Relaxed surfaces of Sc15As8 (P-4m2)

Miller indices refer to the conventional cell with roughly a = 7.9 Å, c = 7.4 Å. A slab's termination, or an adsorbate's site, needn't be the most stable one. Unless it was free, the lattice is the bulk crystal's, which may come from another functional.

A (001) slab (16 As and 30 Sc atoms), relaxed in r2SCAN:
46
Lattice="7.842 0 0 0 7.842 0 0 0 27.8301" pbc="T T F"
Sc 1.925 0 7.558
Sc 5.917 0 7.558
Sc 1.963 3.921 7.602
Sc 5.879 3.921 7.602
As 0 2.004 7.792
As 0 5.838 7.792
As 3.921 1.958 8.088
As 3.921 5.884 8.088
Sc 3.921 0 10.142
Sc 1.672 1.69 10.127
Sc 6.17 1.69 10.127
Sc 0 3.921 10.15
Sc 1.672 6.152 10.127
Sc 6.17 6.152 10.127
Sc 3.921 3.921 10.16
As 1.951 3.921 12.198
As 5.891 3.921 12.198
As 2.031 0 12.314
As 5.811 0 12.314
Sc 0 1.897 12.815
Sc 3.921 1.981 12.833
Sc 0 5.945 12.815
Sc 3.921 5.861 12.833
Sc 1.897 0 15.015
Sc 5.945 0 15.015
Sc 1.981 3.921 14.997
Sc 5.861 3.921 14.997
As 0 2.031 15.516
As 0 5.811 15.516
As 3.921 1.951 15.633
As 3.921 5.891 15.633
Sc 3.921 0 17.68
Sc 1.69 1.672 17.703
Sc 6.152 1.672 17.703
Sc 0 3.921 17.688
Sc 3.921 3.921 17.67
Sc 1.69 6.17 17.703
Sc 6.152 6.17 17.703
As 1.958 3.921 19.742
As 5.884 3.921 19.742
As 2.004 0 20.038
As 5.838 0 20.038
Sc 3.921 1.963 20.228
Sc 3.921 5.879 20.228
Sc 0 1.925 20.272
Sc 0 5.917 20.272

A (001) slab with As6Sc15 beyond the crystal's formula (30 As and 60 Sc atoms), relaxed in r2SCAN:
90
Lattice="11.0903 0 0 0 11.0903 0 0 0 27.8301" pbc="T T F"
Sc 4.104 1.443 7.621
Sc 9.692 1.36 7.571
Sc 6.911 4.142 7.573
Sc 1.356 4.173 7.603
Sc 4.242 6.795 7.557
Sc 9.724 6.896 7.603
Sc 6.992 9.644 7.62
Sc 1.255 9.781 7.559
As 1.384 1.432 7.748
As 6.984 6.923 7.747
As 4.113 4.113 7.789
As 9.664 9.652 7.789
As 1.435 6.974 8.044
As 6.866 1.315 8.073
As 9.689 4.138 8.083
Sc 2.945 8.482 10.007
Sc 11.076 2.372 10.124
Sc 8.306 2.753 10.131
Sc 5.507 3.115 10.131
Sc 7.939 5.527 10.122
Sc 3.132 5.592 10.118
Sc 0.051 8.658 10.116
Sc 5.469 10.995 10.134
Sc 8.679 11.049 10.133
Sc 2.282 0.077 10.161
Sc 2.733 2.819 10.175
Sc 11.089 5.524 10.16
Sc 5.625 7.805 10.163
Sc 8.352 8.29 10.174
As 4.15 1.402 12.2
As 1.389 4.172 12.225
As 9.725 6.926 12.212
As 6.956 9.688 12.206
As 9.65 1.423 12.315
As 6.976 4.096 12.303
As 4.124 6.988 12.315
As 1.452 9.662 12.302
Sc 1.342 1.357 12.83
Sc 6.909 1.36 12.824
Sc 4.206 4.213 12.811
Sc 9.708 4.157 12.825
Sc 1.4 6.942 12.816
Sc 6.914 6.872 12.828
Sc 4.185 9.725 12.815
Sc 9.774 9.74 12.809
Sc 4.185 1.365 15.016
Sc 9.774 1.35 15.021
Sc 1.4 4.149 15.014
Sc 6.914 4.219 15.002
Sc 4.206 6.878 15.02
Sc 9.708 6.933 15.005
Sc 1.342 9.733 15
Sc 6.909 9.73 15.006
As 1.452 1.429 15.528
As 4.124 4.103 15.515
As 6.976 6.994 15.527
As 9.65 9.667 15.515
As 6.956 1.403 15.625
As 9.725 4.164 15.618
As 1.389 6.918 15.605
As 4.15 9.689 15.63
Sc 8.679 0.042 17.697
Sc 5.469 0.095 17.696
Sc 0.051 2.432 17.714
Sc 8.352 2.8 17.656
Sc 5.625 3.286 17.667
Sc 3.132 5.498 17.712
Sc 7.939 5.563 17.708
Sc 11.089 5.567 17.67
Sc 5.507 7.975 17.699
Sc 2.733 8.271 17.655
Sc 8.306 8.338 17.699
Sc 11.076 8.718 17.706
Sc 2.282 11.014 17.669
Sc 2.945 2.608 17.823
As 9.689 6.952 19.747
As 1.435 4.116 19.786
As 6.866 9.775 19.757
As 9.664 1.438 20.041
As 4.113 6.977 20.042
As 6.984 4.167 20.083
As 1.384 9.658 20.083
Sc 6.992 1.446 20.21
Sc 9.724 4.194 20.227
Sc 1.356 6.917 20.227
Sc 4.104 9.647 20.209
Sc 1.255 1.309 20.271
Sc 4.242 4.295 20.273
Sc 6.911 6.948 20.257
Sc 9.692 9.73 20.259

A (001) slab with As6Sc beyond the crystal's formula (30 As and 46 Sc atoms), relaxed in r2SCAN:
76
Lattice="11.0903 0 0 0 11.0903 0 0 0 25.8863" pbc="T T F"
As 9.697 1.393 7.609
As 1.432 4.212 7.609
As 6.898 4.191 7.582
As 1.447 9.642 7.584
As 6.877 9.657 7.606
As 4.167 1.369 7.658
As 9.721 6.923 7.655
Sc 1.37 1.385 7.964
Sc 6.951 1.387 7.988
Sc 4.162 4.005 7.99
Sc 9.702 4.138 7.988
Sc 1.258 6.933 8.021
Sc 7.084 6.927 7.985
Sc 9.705 9.72 7.961
Sc 4.156 9.832 8.02
Sc 4.17 6.916 10.213
Sc 1.358 9.732 10.248
Sc 4.159 1.39 10.329
Sc 9.729 1.361 10.259
Sc 1.385 4.154 10.284
Sc 6.903 4.184 10.251
Sc 9.703 6.93 10.326
Sc 6.935 9.707 10.281
As 1.407 1.412 10.729
As 4.132 4.137 10.739
As 6.953 6.958 10.731
As 9.678 9.683 10.727
As 9.698 4.15 10.849
As 6.94 1.392 10.851
As 1.387 6.936 10.864
As 4.154 9.702 10.863
Sc 2.413 0 12.943
Sc 5.541 0 12.943
Sc 8.673 0 12.943
Sc 0 2.414 12.944
Sc 8.315 2.774 12.914
Sc 0.007 5.545 12.943
Sc 3.149 5.545 12.943
Sc 7.96 5.545 12.943
Sc 5.538 7.951 12.925
Sc 2.775 8.313 12.904
Sc 0 8.676 12.942
Sc 2.775 2.777 12.982
Sc 5.538 3.14 12.961
Sc 8.315 8.316 12.972
As 4.154 1.388 15.024
As 1.387 4.154 15.022
As 9.698 6.941 15.037
As 6.94 9.698 15.035
As 4.132 6.953 15.148
As 9.678 1.408 15.159
As 6.953 4.133 15.155
As 1.407 9.679 15.158
Sc 1.358 1.358 15.638
Sc 6.935 1.383 15.605
Sc 9.703 4.161 15.56
Sc 1.385 6.936 15.602
Sc 6.903 6.907 15.635
Sc 4.159 9.701 15.557
Sc 9.729 9.729 15.627
Sc 4.17 4.175 15.674
Sc 4.156 1.258 17.866
Sc 9.705 1.37 17.925
Sc 1.258 4.157 17.866
Sc 7.084 4.163 17.901
Sc 9.702 6.952 17.898
Sc 4.162 7.085 17.896
Sc 1.37 9.705 17.923
Sc 6.951 9.703 17.899
As 9.721 4.167 18.231
As 4.167 9.721 18.228
As 1.447 1.448 18.302
As 6.877 1.433 18.28
As 1.432 6.878 18.278
As 6.898 6.9 18.304
As 9.697 9.698 18.278

A (001) slab with As8Sc8 beyond the crystal's formula (16 As and 23 Sc atoms), relaxed in r2SCAN:
39
Lattice="7.842 0 0 0 7.842 0 0 0 25.8863" pbc="T T F"
As 1.969 0 7.615
As 5.873 0 7.615
As 1.973 3.921 7.635
As 5.869 3.921 7.635
Sc 0 1.965 7.938
Sc 0 5.877 7.938
Sc 3.921 1.955 7.964
Sc 3.921 5.887 7.964
Sc 1.924 0 10.261
Sc 5.918 0 10.261
Sc 1.96 3.921 10.291
Sc 5.882 3.921 10.291
As 0 1.998 10.717
As 0 5.844 10.717
As 3.921 1.952 10.85
As 3.921 5.89 10.85
Sc 3.921 0 12.919
Sc 1.701 1.701 12.943
Sc 6.141 1.701 12.943
Sc 3.921 3.921 12.943
Sc 1.701 6.141 12.943
Sc 6.141 6.141 12.943
Sc 0 3.921 12.967
As 1.952 3.921 15.037
As 5.89 3.921 15.037
As 1.998 0 15.17
As 5.844 0 15.17
Sc 0 1.924 15.625
Sc 3.921 1.96 15.595
Sc 0 5.918 15.625
Sc 3.921 5.882 15.595
Sc 1.965 0 17.948
Sc 5.877 0 17.948
Sc 1.955 3.921 17.922
Sc 5.887 3.921 17.922
As 0 1.969 18.272
As 3.921 1.973 18.251
As 0 5.873 18.272
As 3.921 5.869 18.251

A (001) slab with As6Sc8 beyond the crystal's formula (14 As and 23 Sc atoms), relaxed in r2SCAN:
37
Lattice="7.842 0 0 0 7.842 0 0 0 25.8863" pbc="T T F"
As 5.845 0.001 7.572
As 1.961 3.921 7.596
As 5.865 3.923 7.664
Sc 4.001 2.041 8.046
Sc 7.746 2.046 8.014
Sc 3.999 5.802 8.049
Sc 7.747 5.799 8.019
Sc 1.935 7.84 10.199
Sc 5.926 7.84 10.243
Sc 1.96 3.924 10.276
Sc 5.884 3.924 10.356
As 0.006 1.993 10.743
As 0.006 5.85 10.75
As 3.922 1.954 10.863
As 3.922 5.89 10.867
Sc 3.919 0.001 12.894
Sc 1.71 1.699 12.924
Sc 6.131 1.711 12.943
Sc 3.921 3.921 12.943
Sc 1.699 6.143 12.943
Sc 7.841 3.923 12.992
Sc 6.143 6.132 12.962
As 1.952 3.92 15.019
As 5.888 3.92 15.024
As 1.992 7.836 15.136
As 5.849 7.836 15.144
Sc 3.918 1.958 15.53
Sc 0.002 1.916 15.643
Sc 3.918 5.882 15.611
Sc 0.002 5.907 15.687
Sc 2.04 3.843 17.837
Sc 5.801 3.842 17.84
Sc 2.044 0.095 17.868
Sc 5.797 0.096 17.872
As 3.92 1.977 18.222
As 7.841 1.997 18.314
As 3.921 5.881 18.29
